Relaxed structures from a DFT study of these cases:
- an O vacancy with added H and F near the interface of amorphous Al2O3 on bixbyite In2O3(001)
- an O vacancy near the interface of amorphous Al2O3 on bixbyite In2O3(001)

They can include metastable forms and reference structures, such as a clean host or a free molecule. Learned potentials proposed many of the starting structures, and made any amorphous part.

A periodic cell (Al44FHIn48O137, charge +2), relaxed in HSE06:
231
Lattice="10.1571 0 0 0 10.1571 0 0 0 26.5713" pbc="T T T"
O 6.456 4.012 0.151
O 1.951 4.5 0.273
O 3.871 9.491 0.346
In 2.682 7.787 0.953
In 7.87 2.699 1.111
In 0.084 4.961 1.079
In 7.615 7.768 1.148
In 0.213 9.846 1.072
In 5.291 0.575 1.239
In 2.712 2.79 1.241
In 5.358 5.439 1.266
O 9.312 1.25 2.092
O 1.199 6.438 2.133
O 6.315 9.101 2.129
O 4.199 4.046 2.234
O 4.01 6.798 2.328
O 1.718 9.175 2.41
O 3.67 1.344 2.545
O 8.746 4.138 2.474
O 6.8 6.35 2.522
O 9.079 8.674 2.469
O 6.502 1.736 2.618
O 1.381 3.634 2.687
In 7.827 0.133 3.312
In 2.658 5.248 3.3
In 0.488 7.765 3.634
In 4.924 2.683 3.748
In 9.985 2.675 3.666
In 5.526 7.767 3.654
In 2.673 0.158 3.978
In 7.801 5.227 4.044
O 1.357 1.701 4.828
O 6.451 3.683 4.816
O 9.12 6.808 4.792
O 4.019 8.731 4.755
O 6.801 9.195 4.847
O 8.755 1.271 4.861
O 3.667 4.143 4.906
O 1.742 6.36 4.869
O 9.214 4.034 5.247
O 6.33 6.442 5.227
O 1.267 9.111 5.201
O 4.111 1.338 5.271
In 0.168 0.498 6.196
In 2.698 2.707 6.199
In 7.791 2.695 6.198
In 5.231 4.9 6.212
In 0.174 5.584 6.186
In 2.687 7.78 6.188
In 7.768 7.781 6.178
In 5.243 9.968 6.181
O 6.355 1.357 7.173
O 1.281 4.053 7.192
O 4.113 6.438 7.191
O 9.199 9.123 7.162
O 6.807 4.117 7.539
O 8.755 6.369 7.537
O 3.663 9.203 7.544
O 1.732 1.287 7.579
O 9.127 1.727 7.63
O 1.36 6.818 7.627
O 6.431 8.753 7.611
O 4.034 3.661 7.671
In 7.774 0.163 8.36
In 2.694 5.247 8.39
In 0.514 2.708 8.722
In 5.584 2.687 8.726
In 4.882 7.795 8.708
In 9.98 7.792 8.705
In 7.795 5.237 9.036
In 2.702 0.172 9.078
O 6.428 6.814 9.815
O 6.81 1.254 9.932
O 4.043 1.727 9.949
O 9.14 3.675 9.85
O 1.349 8.766 9.872
O 8.746 9.218 9.917
O 1.733 4.144 9.963
O 3.639 6.39 9.952
O 1.278 1.378 10.344
O 6.386 4.04 10.261
O 9.227 6.444 10.299
O 4.122 9.148 10.322
In 7.798 2.709 11.219
In 5.235 5.556 11.168
In 7.776 7.778 11.197
In 0.144 10.004 11.25
In 5.232 0.514 11.285
In 2.693 2.706 11.298
In 0.171 4.905 11.251
In 2.694 7.832 11.271
O 4.148 4.043 12.168
O 9.206 1.387 12.345
O 6.313 9.101 12.294
O 1.244 6.452 12.377
O 6.852 6.28 12.509
O 6.429 1.794 12.607
O 8.778 4.119 12.598
O 9.08 8.794 12.62
O 1.712 9.217 12.634
O 1.382 3.681 12.715
O 4.033 6.864 12.674
O 3.611 1.309 12.91
In 7.726 0.155 13.359
In 2.73 5.286 13.393
In 5.665 7.537 13.717
In 4.914 2.755 13.813
In 10.002 2.783 13.829
In 0.404 7.804 13.782
In 7.888 5.256 14.112
In 2.422 0.223 14.259
O 3.766 4.219 14.813
O 8.862 7.008 14.77
O 6.637 3.569 15.044
O 6.817 8.895 14.997
F 4.192 9.037 14.993
O 0.977 1.562 15.107
O 8.588 1.043 15.167
O 5.795 1.215 15.169
O 6.148 6.131 15.225
O 9.231 4.072 15.334
O 2.213 6.352 15.322
O 1.015 9.123 15.296
Al 7.238 2.042 15.747
Al 5.535 9.817 15.808
Al 7.999 7.964 15.973
Al 10.05 0.2 16.073
O 3.17 1.19 16.274
Al 6.018 4.732 16.266
Al 3.034 4.891 16.3
O 1.506 3.925 16.389
Al 10.07 4.701 16.737
Al 1.734 2.177 16.756
Al 1.638 7.071 16.851
O 9.097 9.026 16.889
H 3.613 0.74 17.002
O 4.604 4.098 17.123
O 10.153 6.429 17.151
O 7.451 4.826 17.397
O 7.046 7.543 17.378
O 0.527 1.08 17.537
O 7.232 2.034 17.507
O 5.547 9.815 17.516
O 2.786 5.989 17.738
O 1.401 8.415 18.008
O 9.702 3.875 18.331
O 2.377 2.808 18.438
Al 7.582 6.259 18.44
Al 9.787 8.172 18.381
Al 7.941 3.381 18.461
Al 4.116 3.208 18.573
Al 5.821 8.226 18.63
Al 6.428 0.802 18.695
O 4.091 7.964 18.944
Al 0.703 0.721 19.289
O 4.898 1.74 19.289
Al 1.048 3.608 19.391
O 6.184 6.567 19.407
Al 2.553 8.684 19.353
Al 3.299 6.169 19.483
O 8.882 6.954 19.455
O 6.75 9.412 19.588
O 9.679 9.556 19.589
O 2.403 0.246 19.713
O 6.864 3.906 19.717
O 4.247 4.529 19.701
O 7.65 1.469 19.962
O 0.276 2.201 20.195
O 1.831 4.902 20.26
O 2.079 7.325 20.333
Al 5.92 5.319 20.635
Al 8.181 9.855 20.659
Al 3.91 1 20.77
Al 6.506 2.583 20.943
O 4.277 6.273 21.212
Al 8.56 6.796 21.283
O 3.088 2.463 21.506
Al 3.705 4.205 21.464
Al 9.304 2.284 21.637
O 5.531 1.241 21.705
O 7.308 5.676 21.726
Al 1.649 6.163 21.686
O 5.455 3.946 21.814
O 7.867 8.387 21.784
O 3.709 9.511 21.753
O 9.148 0.546 22.002
O 10.04 6.126 22.025
O 7.779 2.96 22.101
Al 3.977 7.73 22.208
O 0.165 3.416 22.535
O 2.504 4.667 22.689
Al 1.835 2.861 22.844
O 1.468 0.98 22.926
O 2.4 7.353 22.881
Al 6.944 4.241 23.115
Al 2.916 0.012 23.199
Al 6.929 8.319 23.35
Al 10.147 0.08 23.402
Al 9.955 4.974 23.435
Al 5.717 1.204 23.47
O 5.215 7.758 23.48
O 0.112 8.582 23.953
O 6.895 10.048 23.97
O 4.094 0.945 24.099
O 6.16 2.745 24.158
O 8.425 4.693 24.18
O 6.126 5.417 24.166
O 7.951 7.411 24.43
O 1.671 3.146 24.612
O 0.879 5.871 24.564
Al 1.762 7.718 24.565
O 2.497 9.369 24.654
O 9.486 1.075 24.768
Al 4.829 6.36 24.908
Al 2.333 4.869 25.173
O 4.113 4.596 25.297
Al 7.487 5.842 25.258
Al 7.922 0.372 25.374
Al 9.448 7.808 25.403
O 3.142 6.825 25.47
Al 0.471 2.26 25.586
Al 5.267 3.275 25.584
Al 3.225 0.489 25.752
O 6.03 6.732 26.292
O 0.884 8.091 26.323
O 8.615 9.176 26.314
O 4.214 2.012 26.426
O 1.586 1.176 26.537
O 6.938 1.188 26.514
O 8.794 6.37 26.536
O 9.585 3.236 26.557

A periodic cell (Al44FHIn48O137, charge +2), relaxed in HSE06:
231
Lattice="10.1571 0 0 0 10.1571 0 0 0 26.5713" pbc="T T T"
O 6.461 4.011 0.16
O 1.957 4.502 0.281
O 3.876 9.491 0.357
In 2.686 7.787 0.957
In 7.875 2.699 1.117
In 0.088 4.962 1.085
In 0.216 9.846 1.077
In 5.296 0.577 1.246
In 2.715 2.791 1.247
In 7.617 7.767 1.152
In 5.361 5.44 1.272
O 9.316 1.25 2.101
O 1.201 6.438 2.141
O 6.318 9.102 2.135
O 4.201 4.048 2.241
O 4.012 6.8 2.335
O 1.719 9.176 2.416
O 8.748 4.138 2.481
O 6.801 6.352 2.528
O 9.08 8.675 2.476
O 3.672 1.346 2.552
O 6.505 1.738 2.627
O 1.383 3.634 2.693
In 7.829 0.134 3.317
In 2.658 5.251 3.304
In 0.488 7.767 3.638
In 9.984 2.678 3.671
In 5.525 7.77 3.658
In 4.924 2.685 3.754
In 2.671 0.162 3.982
In 7.8 5.23 4.049
O 1.355 1.704 4.833
O 6.449 3.687 4.824
O 9.117 6.812 4.798
O 4.018 8.736 4.76
O 8.752 1.275 4.868
O 3.666 4.147 4.912
O 1.741 6.363 4.875
O 6.799 9.2 4.854
O 6.328 6.446 5.233
O 1.263 9.115 5.206
O 4.109 1.344 5.279
O 9.211 4.037 5.255
In 0.164 0.502 6.2
In 2.694 2.712 6.202
In 7.786 2.699 6.204
In 5.227 4.906 6.216
In 0.171 5.59 6.19
In 2.683 7.785 6.19
In 7.764 7.785 6.183
In 5.24 9.973 6.184
O 6.349 1.363 7.184
O 1.276 4.059 7.196
O 4.109 6.444 7.194
O 9.193 9.13 7.168
O 6.801 4.121 7.547
O 8.75 6.373 7.542
O 3.658 9.21 7.547
O 1.725 1.295 7.581
O 9.119 1.732 7.636
O 1.354 6.824 7.631
O 6.426 8.759 7.617
O 4.028 3.67 7.676
In 7.766 0.171 8.368
In 2.689 5.255 8.392
In 0.505 2.717 8.723
In 5.577 2.694 8.733
In 4.875 7.804 8.71
In 9.974 7.799 8.707
In 7.789 5.241 9.041
In 2.697 0.18 9.078
O 6.422 6.821 9.816
O 4.037 1.735 9.948
O 9.132 3.682 9.856
O 1.342 8.776 9.872
O 8.738 9.225 9.92
O 6.8 1.261 9.951
O 1.723 4.157 9.965
O 3.63 6.402 9.954
O 1.268 1.388 10.341
O 6.378 4.046 10.274
O 9.218 6.452 10.301
O 4.115 9.155 10.324
In 7.79 2.714 11.229
In 5.228 5.576 11.167
In 7.767 7.784 11.199
In 0.139 10.014 11.247
In 5.217 0.519 11.295
In 2.68 2.718 11.291
In 0.161 4.916 11.254
In 2.684 7.845 11.274
O 4.134 4.064 12.156
O 9.198 1.396 12.348
O 6.307 9.105 12.298
O 1.231 6.468 12.383
O 6.839 6.295 12.516
O 6.428 1.785 12.644
O 8.758 4.135 12.597
O 9.08 8.797 12.614
O 1.705 9.239 12.631
O 1.372 3.693 12.719
O 4.022 6.877 12.676
O 3.608 1.333 12.881
In 7.735 0.143 13.355
In 2.716 5.303 13.399
In 5.648 7.547 13.731
In 4.914 2.796 13.768
In 9.978 2.81 13.829
In 0.399 7.819 13.795
In 7.881 5.28 14.121
In 2.392 0.27 14.244
O 3.774 4.237 14.807
O 8.836 7.048 14.773
O 6.634 3.552 15.045
O 6.769 8.917 15.017
F 4.15 9.023 15.013
O 0.89 1.562 15.114
O 8.512 1.022 15.18
O 6.133 6.118 15.227
O 5.648 1.25 15.292
O 9.24 4.125 15.319
O 2.208 6.356 15.323
O 1.004 9.146 15.292
Al 7.171 2.015 15.772
Al 5.471 9.795 15.861
Al 7.977 7.995 15.986
Al 10.027 0.21 16.078
O 3.156 1.288 16.122
H 4.066 1.609 16.123
Al 6.016 4.717 16.27
Al 3.035 4.888 16.301
O 1.503 3.933 16.384
Al 1.728 2.188 16.749
Al 10.072 4.715 16.739
Al 1.653 7.072 16.859
O 9.091 9.035 16.904
O 4.602 4.046 17.116
O 0.006 6.438 17.159
O 7.447 4.814 17.402
O 7.051 7.527 17.387
O 0.554 1.067 17.538
O 7.227 2.027 17.527
O 5.6 9.783 17.555
O 2.808 5.986 17.734
O 1.414 8.414 18.011
O 9.706 3.873 18.326
O 2.379 2.805 18.431
Al 7.591 6.247 18.447
Al 9.797 8.167 18.384
Al 7.946 3.373 18.468
Al 4.117 3.192 18.595
Al 6.44 0.786 18.723
Al 5.841 8.221 18.655
O 4.107 7.95 18.955
Al 0.722 0.714 19.294
O 4.918 1.741 19.317
Al 1.053 3.605 19.39
O 6.201 6.56 19.424
Al 2.572 8.686 19.35
Al 3.315 6.169 19.486
O 8.893 6.946 19.461
O 6.763 9.4 19.632
O 9.693 9.551 19.595
O 2.413 0.241 19.738
O 6.882 3.905 19.732
O 4.257 4.527 19.703
O 7.668 1.465 19.976
O 0.283 2.198 20.193
O 1.837 4.902 20.254
O 2.094 7.325 20.334
Al 5.935 5.313 20.648
Al 8.201 9.845 20.676
Al 3.92 0.993 20.782
Al 6.511 2.575 20.951
O 4.287 6.264 21.223
Al 8.572 6.788 21.29
O 3.098 2.463 21.511
Al 3.716 4.205 21.47
Al 9.308 2.28 21.634
O 5.54 1.236 21.721
O 7.32 5.671 21.742
Al 1.659 6.162 21.684
O 5.463 3.941 21.823
O 7.891 8.378 21.802
O 3.725 9.506 21.769
O 9.163 0.542 22.012
O 10.052 6.12 22.029
O 7.785 2.953 22.111
Al 3.987 7.724 22.216
O 0.171 3.41 22.535
O 2.506 4.666 22.688
Al 1.841 2.859 22.846
O 1.482 0.979 22.939
O 2.408 7.349 22.886
Al 6.956 4.234 23.125
Al 2.928 0.008 23.209
Al 0.002 0.079 23.412
Al 9.967 4.968 23.44
Al 6.941 8.311 23.359
Al 5.727 1.199 23.482
O 5.226 7.749 23.488
O 0.121 8.58 23.962
O 6.904 10.041 23.98
O 4.103 0.942 24.113
O 6.171 2.74 24.17
O 8.439 4.688 24.189
O 6.137 5.407 24.179
O 7.96 7.404 24.443
O 1.673 3.152 24.616
O 0.884 5.872 24.573
Al 1.769 7.714 24.569
O 2.505 9.365 24.663
O 9.494 1.072 24.778
Al 4.838 6.358 24.912
Al 2.339 4.872 25.181
O 4.117 4.594 25.301
Al 7.498 5.835 25.268
Al 7.93 0.369 25.382
Al 9.457 7.803 25.411
O 3.15 6.822 25.476
Al 0.477 2.261 25.591
Al 5.273 3.276 25.59
Al 3.231 0.488 25.76
O 6.036 6.731 26.3
O 0.891 8.09 26.332
O 8.623 9.172 26.321
O 4.22 2.014 26.436
O 1.593 1.178 26.542
O 6.947 1.183 26.524
O 8.801 6.366 26.548
O 9.591 3.234 26.567

A periodic cell (Al44FHIn48O137), relaxed in HSE06:
231
Lattice="10.1571 0 0 0 10.1571 0 0 0 26.5713" pbc="T T T"
O 9.581 3.221 0.002
O 6.44 3.989 0.18
O 1.944 4.5 0.251
O 3.869 9.488 0.37
In 2.676 7.779 0.952
In 7.866 2.687 1.124
In 0.085 4.953 1.081
In 7.609 7.759 1.148
In 0.209 9.838 1.078
In 2.707 2.798 1.239
In 5.288 0.577 1.255
In 5.351 5.437 1.27
O 9.308 1.241 2.107
O 1.191 6.432 2.145
O 6.311 9.096 2.137
O 4.185 4.051 2.245
O 4.003 6.798 2.333
O 1.71 9.172 2.419
O 8.736 4.135 2.485
O 6.79 6.348 2.53
O 9.07 8.667 2.479
O 3.657 1.349 2.556
O 6.492 1.733 2.636
O 1.367 3.636 2.682
In 7.821 0.127 3.33
In 2.646 5.25 3.318
In 9.972 2.68 3.682
In 0.478 7.764 3.65
In 5.516 7.771 3.669
In 4.907 2.687 3.767
In 2.657 0.163 3.994
In 7.788 5.23 4.061
O 1.342 1.709 4.837
O 6.434 3.689 4.828
O 9.102 6.814 4.806
O 4.002 8.735 4.759
O 8.739 1.28 4.87
O 3.651 4.145 4.915
O 1.725 6.366 4.88
O 6.783 9.197 4.859
O 6.314 6.446 5.236
O 1.248 9.119 5.209
O 4.091 1.343 5.283
O 9.199 4.04 5.259
In 0.148 0.506 6.222
In 2.678 2.714 6.229
In 7.77 2.704 6.226
In 5.213 4.91 6.24
In 0.152 5.594 6.219
In 2.668 7.789 6.213
In 7.747 7.786 6.211
In 5.221 9.974 6.209
O 6.334 1.369 7.182
O 1.261 4.06 7.206
O 4.091 6.451 7.2
O 9.173 9.132 7.171
O 3.635 9.216 7.547
O 1.705 1.296 7.583
O 9.107 1.738 7.639
O 6.791 4.13 7.555
O 8.728 6.371 7.553
O 1.331 6.827 7.638
O 6.402 8.764 7.625
O 4.018 3.68 7.674
In 7.745 0.18 8.399
In 2.674 5.26 8.427
In 9.951 7.8 8.746
In 0.484 2.72 8.762
In 5.564 2.708 8.768
In 4.851 7.81 8.751
In 2.665 0.183 9.105
In 7.769 5.245 9.085
O 6.406 6.822 9.819
O 6.779 1.291 9.946
O 4.007 1.745 9.918
O 9.106 3.676 9.881
O 1.318 8.777 9.88
O 8.724 9.227 9.92
O 1.695 4.158 9.972
O 3.618 6.409 9.964
O 1.239 1.388 10.347
O 6.363 4.063 10.295
O 9.197 6.447 10.316
O 4.07 9.168 10.321
In 5.232 5.601 11.246
In 7.736 7.801 11.237
In 5.173 0.546 11.322
In 2.671 2.729 11.324
In 7.76 2.715 11.289
In 0.133 4.904 11.307
In 2.659 7.844 11.305
In 0.101 10.026 11.295
O 4.121 4.074 12.166
O 6.296 9.134 12.191
O 9.149 1.388 12.38
O 1.225 6.458 12.381
O 8.726 4.133 12.634
O 6.817 6.357 12.56
O 9.07 8.786 12.632
O 1.645 9.226 12.634
O 6.393 1.792 12.661
O 1.336 3.687 12.736
O 4.026 6.896 12.682
O 3.579 1.376 12.795
In 7.654 0.115 13.426
In 2.735 5.283 13.407
In 5.59 7.672 13.811
In 0.373 7.785 13.819
In 4.896 2.701 13.891
In 9.956 2.782 13.905
In 2.513 0.153 14.231
In 7.884 5.317 14.16
H 4.177 9.373 14.34
O 3.817 4.224 14.817
O 8.864 7.044 14.855
O 6.843 8.934 14.889
O 0.984 1.477 15.059
O 6.71 3.48 15.111
O 8.59 1.063 15.206
O 6.112 6.081 15.197
O 5.648 1.152 15.291
O 9.388 4.264 15.31
O 2.263 6.332 15.264
O 1.11 8.992 15.388
Al 7.139 1.886 15.828
Al 7.944 8.102 15.957
Al 10.106 0.191 16.08
Al 4.605 0.017 16.217
O 3.223 1.106 16.21
Al 6.036 4.692 16.241
Al 3.092 4.951 16.302
O 1.621 3.909 16.416
F 3.683 8.578 16.402
Al 1.867 2.121 16.716
Al 0.11 4.862 16.712
Al 1.946 7.442 16.678
O 9.129 9.052 16.901
O 4.643 4.069 17.122
O 0.259 6.584 17.165
O 7.455 4.885 17.38
O 7.013 7.604 17.356
O 0.595 1.1 17.515
O 7.308 2.048 17.581
O 5.573 9.921 17.642
O 2.952 6.137 17.673
O 1.504 8.567 18.051
O 9.781 3.982 18.292
Al 9.926 8.093 18.303
Al 8.018 3.489 18.39
Al 7.563 6.327 18.397
O 2.453 2.775 18.451
Al 4.171 3.208 18.577
Al 5.845 8.312 18.616
Al 6.526 0.819 18.759
O 4.165 8.029 19.123
Al 0.755 0.693 19.249
Al 1.098 3.591 19.348
O 5.017 1.828 19.405
Al 3.417 6.251 19.428
O 6.201 6.587 19.415
O 8.907 6.931 19.41
Al 2.599 8.731 19.418
O 6.845 9.402 19.614
O 9.754 9.514 19.587
O 6.962 3.899 19.721
O 4.307 4.567 19.669
O 2.454 0.291 19.793
O 7.731 1.435 20.076
O 0.287 2.191 20.135
O 1.9 4.842 20.288
O 2.098 7.304 20.307
Al 5.958 5.293 20.601
Al 8.273 9.812 20.655
Al 3.929 1.028 20.794
Al 6.492 2.565 20.927
O 4.282 6.246 21.239
Al 8.58 6.768 21.228
Al 3.683 4.253 21.426
Al 9.253 2.254 21.537
O 3.103 2.486 21.529
Al 1.673 6.154 21.646
O 5.532 1.226 21.749
O 7.322 5.67 21.733
O 5.456 3.942 21.793
O 7.924 8.354 21.794
O 3.733 9.5 21.79
O 9.202 0.526 22.011
O 10.061 6.109 21.991
O 7.759 2.937 22.122
Al 3.995 7.721 22.201
O 0.145 3.382 22.482
O 2.497 4.675 22.723
Al 1.82 2.859 22.815
O 2.409 7.351 22.87
O 1.506 0.979 22.966
Al 6.949 4.234 23.092
Al 2.946 0.003 23.221
Al 6.96 8.298 23.332
Al 0.018 0.087 23.41
Al 9.97 4.95 23.391
Al 5.74 1.193 23.489
O 5.239 7.736 23.482
O 0.128 8.585 23.97
O 6.915 10.025 23.98
O 4.124 0.918 24.145
O 6.168 2.734 24.184
O 8.445 4.688 24.168
O 6.138 5.391 24.182
O 7.963 7.403 24.444
Al 1.769 7.708 24.544
O 1.635 3.157 24.595
O 0.86 5.883 24.558
O 2.509 9.355 24.672
O 9.495 1.058 24.79
Al 4.839 6.353 24.898
Al 2.324 4.864 25.134
Al 7.51 5.83 25.244
O 4.109 4.59 25.3
Al 7.932 0.35 25.382
Al 9.467 7.787 25.404
O 3.148 6.82 25.461
Al 0.466 2.259 25.584
Al 5.264 3.274 25.587
Al 3.231 0.48 25.765
O 6.034 6.722 26.297
O 0.889 8.084 26.341
O 8.625 9.154 26.324
O 4.215 2.012 26.446
O 1.59 1.181 26.541
O 6.952 1.157 26.535
O 8.798 6.353 26.547

A periodic cell (Al44FHIn48O137, charge +1, net moment 1 μB), relaxed in HSE06:
231
Lattice="10.1571 0 0 0 10.1571 0 0 0 26.5713" pbc="T T T"
O 9.654 3.191 0.01
O 6.665 4.08 0.112
O 2.098 4.516 0.152
O 3.878 9.348 0.358
In 0.188 4.927 1.011
In 2.616 7.732 1.008
In 0.205 9.8 1.082
In 7.95 2.695 1.182
In 2.754 2.777 1.189
In 5.321 5.403 1.192
In 7.63 7.715 1.185
In 5.25 0.492 1.317
O 9.314 1.219 2.095
O 1.203 6.402 2.133
O 6.33 9.068 2.141
O 4.25 3.987 2.206
O 3.997 6.744 2.315
O 1.702 9.141 2.428
O 8.813 4.142 2.49
O 6.766 6.297 2.506
O 9.085 8.643 2.481
O 3.659 1.31 2.562
O 6.514 1.703 2.604
O 1.408 3.619 2.608
In 2.678 5.214 3.318
In 7.841 0.111 3.352
In 10.018 2.688 3.688
In 0.488 7.737 3.671
In 5.522 7.727 3.674
In 4.934 2.659 3.769
In 2.665 0.145 4.012
In 7.806 5.214 4.049
O 4.014 8.711 4.743
O 1.367 1.711 4.83
O 6.46 3.669 4.815
O 9.109 6.8 4.801
O 8.77 1.278 4.858
O 3.676 4.124 4.892
O 1.741 6.347 4.866
O 6.794 9.175 4.851
O 6.335 6.426 5.226
O 1.262 9.11 5.211
O 4.109 1.327 5.279
O 9.225 4.032 5.254
In 0.166 0.503 6.23
In 2.702 2.706 6.238
In 7.793 2.699 6.228
In 5.235 4.899 6.24
In 0.166 5.584 6.228
In 2.687 7.775 6.215
In 7.762 7.775 6.217
In 5.239 9.962 6.212
O 6.354 1.364 7.171
O 1.285 4.055 7.205
O 4.111 6.443 7.194
O 9.187 9.128 7.165
O 6.813 4.128 7.549
O 3.65 9.211 7.539
O 1.722 1.293 7.577
O 9.128 1.737 7.636
O 8.747 6.367 7.551
O 1.347 6.823 7.631
O 6.417 8.757 7.62
O 4.041 3.678 7.662
In 7.76 0.179 8.398
In 2.695 5.261 8.431
In 9.971 7.804 8.747
In 0.499 2.724 8.767
In 5.585 2.709 8.767
In 4.865 7.812 8.754
In 2.682 0.189 9.105
In 7.785 5.25 9.088
O 6.424 6.829 9.817
O 6.798 1.298 9.937
O 4.02 1.76 9.916
O 9.124 3.687 9.884
O 1.335 8.786 9.876
O 8.743 9.233 9.915
O 1.71 4.168 9.974
O 3.634 6.416 9.966
O 1.254 1.399 10.342
O 6.375 4.071 10.291
O 9.216 6.455 10.313
O 4.086 9.179 10.315
In 5.25 5.612 11.246
In 7.755 7.81 11.235
In 5.187 0.56 11.315
In 2.681 2.748 11.325
In 7.78 2.729 11.288
In 0.153 4.923 11.315
In 2.672 7.862 11.309
In 0.113 10.04 11.294
O 4.131 4.099 12.182
O 6.308 9.145 12.183
O 9.168 1.407 12.381
O 1.242 6.481 12.386
O 6.402 1.809 12.641
O 8.749 4.152 12.645
O 6.841 6.358 12.555
O 9.079 8.802 12.631
O 1.657 9.251 12.634
O 4.041 6.927 12.688
O 3.579 1.409 12.795
O 1.362 3.715 12.754
In 7.664 0.14 13.415
In 2.751 5.318 13.427
In 5.626 7.674 13.791
In 0.383 7.809 13.824
In 4.907 2.746 13.864
In 9.966 2.814 13.912
In 2.485 0.212 14.23
In 7.907 5.329 14.182
H 4.151 9.486 14.407
O 3.91 4.329 14.847
O 8.874 7.066 14.867
O 6.831 8.967 14.872
O 0.977 1.522 15.085
O 6.72 3.518 15.083
O 8.583 1.086 15.204
O 6.144 6.127 15.208
O 5.642 1.22 15.259
O 9.405 4.281 15.347
O 2.245 6.372 15.274
O 1.095 9.04 15.383
Al 7.14 1.926 15.815
Al 7.922 8.122 15.938
Al 10.088 0.222 16.088
Al 4.577 0.099 16.165
Al 5.982 4.701 16.2
O 3.214 1.193 16.256
Al 3.114 5.011 16.323
O 1.651 3.965 16.448
F 3.654 8.643 16.429
Al 1.97 7.502 16.677
Al 1.839 2.171 16.756
Al 0.123 4.889 16.752
O 9.099 9.07 16.894
O 4.632 4.087 17.167
O 0.289 6.604 17.215
O 6.962 7.651 17.337
O 7.421 4.902 17.353
O 0.553 1.142 17.533
O 7.311 2.099 17.57
O 5.593 10.02 17.566
O 3.086 6.247 17.657
O 1.456 8.635 18.017
O 9.779 4.025 18.35
Al 9.882 8.102 18.275
Al 8.002 3.54 18.389
Al 7.408 6.331 18.367
O 2.392 2.822 18.519
Al 5.824 8.459 18.499
Al 4.119 3.235 18.608
Al 6.516 0.883 18.731
O 4.192 8.238 19.119
Al 0.708 0.71 19.26
Al 3.792 6.422 19.342
O 5.924 6.5 19.265
O 4.986 1.85 19.408
O 8.747 6.94 19.388
Al 2.561 8.773 19.356
Al 1.06 3.598 19.462
O 6.835 9.432 19.564
O 9.725 9.507 19.6
O 6.916 3.937 19.713
O 4.191 4.575 19.732
O 2.402 0.307 19.803
O 7.69 1.455 20.061
O 2.157 7.255 20.142
O 0.235 2.186 20.19
O 1.788 4.708 20.639
Al 5.882 5.271 20.611
Al 8.234 9.856 20.634
Al 3.896 1.021 20.782
Al 6.472 2.57 20.912
O 4.337 6.31 21.236
Al 8.467 6.798 21.198
Al 3.594 4.229 21.498
Al 1.512 6.295 21.454
Al 9.262 2.282 21.615
O 3.063 2.432 21.555
O 5.519 1.205 21.731
O 7.192 5.746 21.744
O 5.415 3.922 21.799
O 7.881 8.395 21.778
O 3.691 9.489 21.786
O 9.95 6.141 21.945
O 9.143 0.544 22.036
O 7.752 3.005 22.087
Al 3.946 7.731 22.179
O 0.165 3.377 22.599
O 2.313 7.299 22.748
Al 1.857 2.798 22.915
O 1.462 0.918 23
Al 6.828 4.21 23.096
O 2.773 4.463 23.075
Al 2.91 10.125 23.22
Al 6.978 8.321 23.323
Al 10.12 0.05 23.413
Al 9.868 4.965 23.371
Al 5.7 1.15 23.46
O 5.229 7.814 23.466
O 0.065 8.541 23.967
O 6.897 10.019 23.998
O 6.186 2.679 24.145
O 8.314 4.707 24.135
O 4.103 0.854 24.161
O 5.912 5.315 24.276
O 0.833 5.81 24.494
O 7.869 7.339 24.461
Al 1.718 7.586 24.484
O 2.537 9.213 24.633
O 1.699 2.997 24.688
O 9.471 1.024 24.81
Al 4.914 6.658 24.849
Al 2.436 4.769 24.937
O 3.187 6.622 25.234
Al 7.423 5.719 25.348
Al 7.892 0.381 25.394
Al 9.398 7.757 25.401
Al 0.487 2.161 25.607
O 4.281 4.312 25.571
Al 3.227 0.352 25.765
Al 5.552 2.962 25.75
O 6.012 6.783 26.306
O 0.885 7.99 26.304
O 8.575 9.164 26.334
O 6.865 1.34 26.432
O 4.265 1.861 26.501
O 8.784 6.325 26.545
O 1.601 1.056 26.555
